Relaxed point defects in TiAs2 (Pnma)

Each is one defect in a periodic cell, named by the atoms that it adds and removes. Nearby atoms may have rearranged, and its site needn't be the most stable one. Unless it was free, the lattice is the bulk crystal's, which may come from another functional.

One interstitial H atom (As16HTi8), relaxed in r2SCAN with the lattice free:
25
Lattice="0 7.1293 0 6.6402 -10.6939 -0.0258 0.0337 10.6939 -8.6651" pbc="T T T"
As 0.84 11.58 -8.335
As 0.845 15.144 -8.297
As 2.841 6.245 -7.445
As 2.841 9.785 -7.445
Ti 4.898 4.45 -7.291
Ti 4.869 8.015 -7.281
Ti 1.655 11.58 -5.873
Ti 1.545 8.015 -5.767
As 6.133 -0.912 -5.65
As 6.133 2.684 -5.65
As 4.174 4.45 -4.756
As 4.151 0.886 -4.729
H 0.634 4.45 -4.303
As 2.483 2.663 -3.985
As 2.483 6.238 -3.985
As 0.457 8.015 -3.097
Ti 5.012 -4.443 -2.917
Ti 5.012 -0.915 -2.917
As 0.289 4.45 -2.765
Ti 1.721 -0.886 -1.434
Ti 1.721 2.657 -1.434
As 3.756 -2.679 -1.284
As 3.752 0.886 -1.267
As 5.743 -8.039 -0.391
As 5.743 -4.448 -0.391
